Relaxed surfaces of Er3Zn4Si4 (P-3m1)

Miller indices refer to the conventional cell with roughly a = 4.1 Å, c = 14.5 Å. A slab's termination, or an adsorbate's site, needn't be the most stable one. Unless it was free, the lattice is the bulk crystal's, which may come from another functional.

A (0001) slab (3 Er, 4 Si and 4 Zn atoms), relaxed in r2SCAN:
11
Lattice="4.1045 0 0 -2.0522 3.5546 0 0 0 27.4988" pbc="T T F"
Zn 0 2.37 7.96
Si 2.052 1.185 8.243
Er 0 0 9.813
Zn 2.052 1.185 11.795
Si 0 2.37 11.857
Er 0 0 13.749
Si 2.052 1.185 15.641
Zn 0 2.37 15.704
Er 0 0 17.685
Si 0 2.37 19.256
Zn 2.052 1.185 19.539

A (01-13) slab (12 Er, 16 Si and 16 Zn atoms), relaxed in r2SCAN with the first 20 atoms held:
44
Lattice="4.1045 0 0 -2.0522 17.7907 0 0 0 25.9761" pbc="T T F"
Si 2.052 14.844 10.811
Si 2.052 10.515 11.093
Er 0 12.49 11.094
Zn 2.052 2.304 11.321
Er 0 0 11.565
Zn 0 15.487 11.81
Er 2.052 5.301 12.037
Si 0 7.276 12.038
Si 0 2.946 12.32
Zn 2.052 8.441 12.646
Zn 2.052 11.48 13.331
Si 0 16.975 13.657
Si 0 12.645 13.938
Er 2.052 14.621 13.939
Zn 0 4.434 14.166
Er 2.052 2.131 14.411
Zn 2.052 17.618 14.655
Er 0 7.431 14.882
Si 2.052 9.407 14.883
Si 2.052 5.077 15.165
Si 0 12.626 8.017
Si 0 8.435 8.155
Er 2.052 10.438 8.239
Zn 2.052 7.283 8.387
Zn 2.052 17.623 8.516
Er 0 15.579 8.752
Zn 2.052 13.297 8.959
Si 2.052 4.929 9.134
Er 0 3.045 9.267
Si 2.052 0.803 9.404
Zn 0 6.211 9.752
Zn 0 9.371 10.44
Zn 0 10.55 15.536
Zn 0 13.71 16.224
Si 0 1.327 16.573
Er 0 16.877 16.709
Si 2.052 14.992 16.842
Zn 2.052 6.624 17.017
Er 0 4.342 17.224
Zn 2.052 2.299 17.46
Zn 2.052 12.639 17.589
Er 2.052 9.483 17.738
Si 0 11.486 17.821
Si 0 7.296 17.96

A (21-32) slab (24 Er, 32 Si and 32 Zn atoms), relaxed in r2SCAN:
88
Lattice="10.8594 0 0 -3.1027 14.4919 0 0 0 25.9068" pbc="T T F"
Zn 2.585 8.502 7.677
Si 4.755 9.27 7.775
Zn 9.55 2.375 8.146
Si 0.91 1.591 8.331
Er 6.812 3.632 8.268
Si 2.312 12.859 8.322
Si 9.234 4.936 8.521
Er -0.157 14.146 8.49
Zn 4.364 11.643 8.578
Zn 5.416 1.057 8.885
Zn -1.457 7.383 8.933
Er 7.029 10.122 8.995
Si 0.776 8.288 9.159
Er 3.169 3.288 9.371
Zn 0.441 5.748 9.534
Si 7.764 1.35 9.635
Si -1.636 11.999 9.629
Er 7.018 13.99 9.702
Zn 5.356 7.695 9.772
Zn 0.781 11.712 9.891
Si 5.305 5.116 9.983
Er 3.083 9.719 10.304
Si 7.706 7.937 10.544
Zn 1.525 1.202 10.611
Zn 7.732 5.332 10.56
Er 10.107 3.207 10.751
Si 5.443 11.696 10.916
Si 3.89 1.024 10.989
Er 3.131 13.54 11.02
Zn 1.633 7.274 11.316
Er -0.777 9.426 11.342
Si 1.571 4.646 11.365
Zn 7.768 11.539 11.44
Er 6.141 2.919 11.83
Zn 8.492 0.987 11.892
Zn 3.859 5.079 11.939
Si 3.962 7.652 11.871
Si -0.031 0.733 12.323
Si 1.541 11.322 12.261
Er -0.771 13.244 12.279
Zn 8.553 6.949 12.629
Si 8.471 4.372 12.739
Er 6.218 9.174 12.696
Zn 3.912 11.146 12.713
Zn 4.62 0.606 13.194
Er 2.314 2.578 13.211
Si 0.061 7.379 13.168
Zn -0.02 4.803 13.278
Si 6.991 0.429 13.646
Si -2.296 11.019 13.584
Er 6.201 13 13.627
Si 4.57 4.099 14.036
Zn 4.673 6.672 13.967
Zn 0.041 10.765 14.014
Er 2.392 8.832 14.077
Zn 0.764 0.213 14.467
Si 6.961 7.106 14.542
Er 9.31 2.326 14.565
Zn 6.899 4.478 14.59
Si 4.642 10.727 14.918
Er 2.299 12.703 14.887
Si 3.09 0.056 14.99
Er -1.574 8.545 15.156
Zn 0.8 6.42 15.346
Zn 7.007 10.55 15.296
Si 0.826 3.815 15.363
Er 5.45 2.033 15.603
Si 3.228 6.636 15.923
Zn 7.751 0.039 16.016
Zn 3.177 4.056 16.135
Er -1.588 12.254 16.205
Si 0.768 10.402 16.271
Si 7.066 14.245 16.278
Zn 8.091 6.004 16.373
Er 5.363 8.464 16.536
Si 7.756 3.463 16.748
Er 1.503 1.63 16.912
Zn -0.87 4.369 16.974
Zn 3.116 10.695 17.021
Zn 4.168 0.109 17.329
Si -0.702 6.816 17.386
Er 5.587 12.098 17.417
Er 1.72 8.12 17.638
Si 7.622 10.161 17.576
Si 3.118 13.385 17.585
Zn -1.018 9.376 17.761
Si 3.777 2.481 18.132
Zn 5.947 3.25 18.23

A (11-20) slab (15 Er, 20 Si and 20 Zn atoms), relaxed in r2SCAN:
55
Lattice="7.1091 0 0 0 14.2407 0 0 0 23.4889" pbc="T T F"
Zn 6.102 2.408 7.467
Si 6.016 5.299 7.456
Si 1.093 8.942 7.456
Zn 1.007 11.832 7.467
Si 1.377 1.887 7.567
Si 5.732 12.354 7.567
Er 3.555 0 7.728
Er 3.574 3.891 7.762
Er 3.535 10.35 7.762
Zn 1.05 6.398 7.928
Zn 6.059 7.843 7.928
Er 0 0 9.424
Si 4.817 1.924 9.642
Zn 4.967 6.013 9.627
Zn 2.142 8.227 9.627
Si 2.292 12.316 9.642
Zn 2.411 1.96 9.704
Er 0.173 3.948 9.717
Si 2.555 5.639 9.682
Si 4.554 8.602 9.682
Er 6.937 10.293 9.717
Zn 4.698 12.281 9.704
Er 3.555 0 11.744
Si 1.231 1.871 11.744
Zn 5.968 1.949 11.744
Er 3.638 3.934 11.744
Si 6.07 5.513 11.744
Zn 1.334 6.165 11.744
Zn 5.775 8.076 11.744
Si 1.039 8.728 11.744
Er 3.471 10.307 11.744
Zn 1.141 12.292 11.744
Si 5.879 12.37 11.744
Si 4.817 1.924 13.847
Zn 2.411 1.96 13.785
Er 0.173 3.948 13.772
Si 2.555 5.639 13.807
Si 4.554 8.602 13.807
Er 6.937 10.293 13.772
Si 2.292 12.316 13.847
Zn 4.698 12.281 13.785
Zn 4.967 6.013 13.862
Zn 2.142 8.227 13.862
Er 0 0 14.065
Zn 1.05 6.398 15.561
Zn 6.059 7.843 15.561
Er 3.574 3.891 15.727
Er 3.535 10.35 15.727
Er 3.555 0 15.761
Si 1.377 1.887 15.922
Si 5.732 12.354 15.922
Zn 6.102 2.408 16.022
Si 6.016 5.299 16.033
Si 1.093 8.942 16.033
Zn 1.007 11.832 16.022

A (10-10) slab (18 Er, 24 Si and 24 Zn atoms), relaxed in r2SCAN:
66
Lattice="8.2089 0 0 0 14.2407 0 0 0 25.9437" pbc="T T F"
Er 0.003 14.019 7.707
Er 8.207 3.536 7.824
Er 4.107 3.569 7.802
Si 2.054 5.354 8.419
Si 6.156 5.357 8.415
Zn 2.142 1.372 8.607
Zn 6.067 1.365 8.603
Si 2.076 12.709 8.805
Si 6.137 12.71 8.803
Zn 2.054 7.648 9.442
Zn 6.154 7.649 9.442
Zn -0.001 5.954 9.686
Zn 4.106 5.95 9.694
Zn 4.106 12.027 9.809
Zn 0.001 12.068 9.907
Si 4.107 1.821 10.018
Si 8.206 1.781 10.007
Si 0.001 8.684 10.116
Si 4.103 8.711 10.092
Er 2.06 3.896 10.988
Er 6.15 3.899 10.989
Er 2.052 10.255 11.256
Er 6.157 10.252 11.251
Er 2.048 14.19 11.272
Er 6.161 14.186 11.274
Si 4.107 5.534 12.165
Si 8.208 5.519 12.156
Zn 8.204 2.115 12.342
Zn 4.111 2.139 12.351
Si 0 12.284 12.379
Si 4.103 12.296 12.357
Zn 0.002 8.128 12.574
Zn 4.101 8.133 12.557
Zn 2.05 6.112 13.369
Zn 6.16 6.108 13.387
Si 6.158 1.945 13.586
Si 2.053 1.957 13.565
Zn 2.058 12.126 13.601
Zn 6.15 12.102 13.593
Si 2.053 8.722 13.788
Si 6.154 8.707 13.779
Er 0.004 0.051 14.671
Er 4.101 0.055 14.67
Er 0 3.986 14.688
Er 4.105 3.988 14.692
Er 4.111 10.342 14.955
Er 8.201 10.344 14.955
Si 2.051 5.557 15.828
Si 6.158 5.529 15.851
Si 6.154 12.419 15.926
Si 2.056 12.46 15.937
Zn 2.051 2.173 16.037
Zn 6.155 2.214 16.134
Zn 2.053 8.287 16.257
Zn 6.155 8.29 16.25
Zn 4.107 6.592 16.502
Zn 8.207 6.593 16.502
Si 4.124 1.53 17.14
Si 8.185 1.532 17.139
Zn 4.194 12.875 17.34
Zn 8.119 12.869 17.337
Si 4.106 8.884 17.529
Si 8.207 8.887 17.525
Er 2.054 10.705 18.12
Er 6.154 10.672 18.142
Er 2.049 0.222 18.237

A (01-12) slab (24 Er, 32 Si and 32 Zn atoms), relaxed in r2SCAN with the first 34 atoms held:
88
Lattice="8.2089 0 0 0 15.9165 0 0 0 28.0012" pbc="T T F"
Si 2.052 4.352 12.089
Si 6.157 4.352 12.089
Er 0 6.719 12.232
Er 4.104 6.719 12.232
Si 0 12.018 12.235
Si 4.104 12.018 12.235
Si 2.052 8.662 12.586
Si 6.157 8.662 12.586
Er 2.052 13.961 12.589
Er 6.157 13.961 12.589
Si 0 0.411 12.732
Si 4.104 0.411 12.732
Zn 0 9.7 13.392
Zn 4.104 9.7 13.392
Zn 2.052 0.865 13.83
Zn 6.157 0.865 13.83
Er 0 3.175 14.001
Er 4.104 3.175 14.001
Zn 2.052 5.486 14.172
Zn 6.157 5.486 14.172
Zn 0 12.567 14.609
Zn 4.104 12.567 14.609
Si 0 5.94 15.269
Si 4.104 5.94 15.269
Er 2.052 8.306 15.412
Er 6.157 8.306 15.412
Si 2.052 13.605 15.415
Si 6.157 13.605 15.415
Si 0 10.25 15.766
Si 4.104 10.25 15.766
Er 0 15.548 15.77
Er 4.104 15.548 15.77
Si 2.052 1.999 15.912
Si 6.157 1.999 15.912
Er 0 15.855 7.894
Zn 2.174 1.748 8.053
Zn 6.035 1.748 8.053
Si 0 2.668 8.86
Si 4.104 2.802 8.908
Zn 0 9.291 9.001
Zn 4.104 9.306 9.01
Si 2.052 10.487 8.958
Si 6.157 10.487 8.958
Er 2.08 4.955 9.101
Er 6.129 4.955 9.101
Si 0 6.837 9.305
Si 4.104 6.871 9.289
Er 4.104 12.389 9.419
Si 2.017 14.707 9.439
Si 6.192 14.707 9.439
Er 0 12.372 9.454
Zn 2.05 7.999 10.145
Zn 6.159 7.999 10.145
Zn 4.104 15.229 10.531
Zn 0 15.063 10.737
Er 2.025 1.576 10.929
Er 6.183 1.576 10.929
Zn 0 3.852 10.973
Zn 4.104 3.857 11.031
Zn 2.055 10.992 11.385
Zn 6.154 10.992 11.385
Zn 2.05 11.275 16.616
Zn 6.159 11.275 16.616
Zn 0 2.494 16.97
Zn 4.104 2.499 17.028
Er 2.079 4.774 17.072
Er 6.13 4.774 17.072
Zn 4.104 7.204 17.264
Zn 0 7.038 17.47
Zn 2.054 14.268 17.856
Zn 6.154 14.268 17.856
Er 4.104 9.895 18.547
Si 2.088 7.56 18.563
Si 6.121 7.56 18.563
Er 0 9.878 18.582
Si 0 15.396 18.712
Si 4.104 15.43 18.697
Er 2.025 1.395 18.9
Er 6.184 1.395 18.9
Si 2.052 11.78 19.043
Si 6.157 11.78 19.043
Zn 0 12.961 18.991
Zn 4.104 12.976 19
Si 0 3.549 19.093
Si 4.104 3.683 19.142
Zn 1.93 4.602 19.948
Zn 6.279 4.602 19.948
Er 4.104 6.412 20.107

A (10-12) slab (12 Er, 16 Si and 16 Zn atoms), relaxed in r2SCAN with the first 16 atoms held:
44
Lattice="4.1045 0 0 0 15.9165 0 0 0 27.9009" pbc="T T F"
Si 2.052 5.138 12.134
Si 0 13.389 12.28
Er 2.052 11.154 12.489
Si 0 8.919 12.698
Si 2.052 1.253 12.844
Zn 2.052 8.314 13.72
Er 0 6.023 13.9
Zn 2.052 3.571 14.001
Zn 0 1.232 14.158
Er 2.052 14.697 14.258
Zn 0 12.405 14.438
Si 0 3.55 15.315
Si 2.052 11.801 15.461
Er 0 9.566 15.669
Si 2.052 7.331 15.878
Si 0 15.582 16.024
Er 2.052 1.994 8.038
Zn 0 4.592 8.045
Zn 0 15.86 8.012
Zn 2.052 5.974 8.138
Si 0 7.002 8.918
Si 2.052 15.026 9.011
Er 0 12.748 9.346
Si 2.052 10.825 9.601
Si 0 2.861 9.713
Zn 0 9.781 10.28
Zn 0 5.241 10.808
Er 2.052 7.643 10.78
Zn 2.052 2.851 11.038
Er 0 0.307 11.083
Zn 2.052 13.929 11.188
Zn 0 6.831 16.969
Er 2.052 4.447 17.076
Zn 0 1.945 17.183
Er 0 13.052 17.311
Zn 2.052 15.387 17.446
Zn 2.052 11.109 18.097
Si 0 9.938 18.544
Si 2.052 1.845 18.558
Er 2.052 8.027 18.785
Si 0 5.75 19.115
Si 2.052 13.486 19.201
Er 0 2.951 20.054
Zn 2.052 4.964 20.102
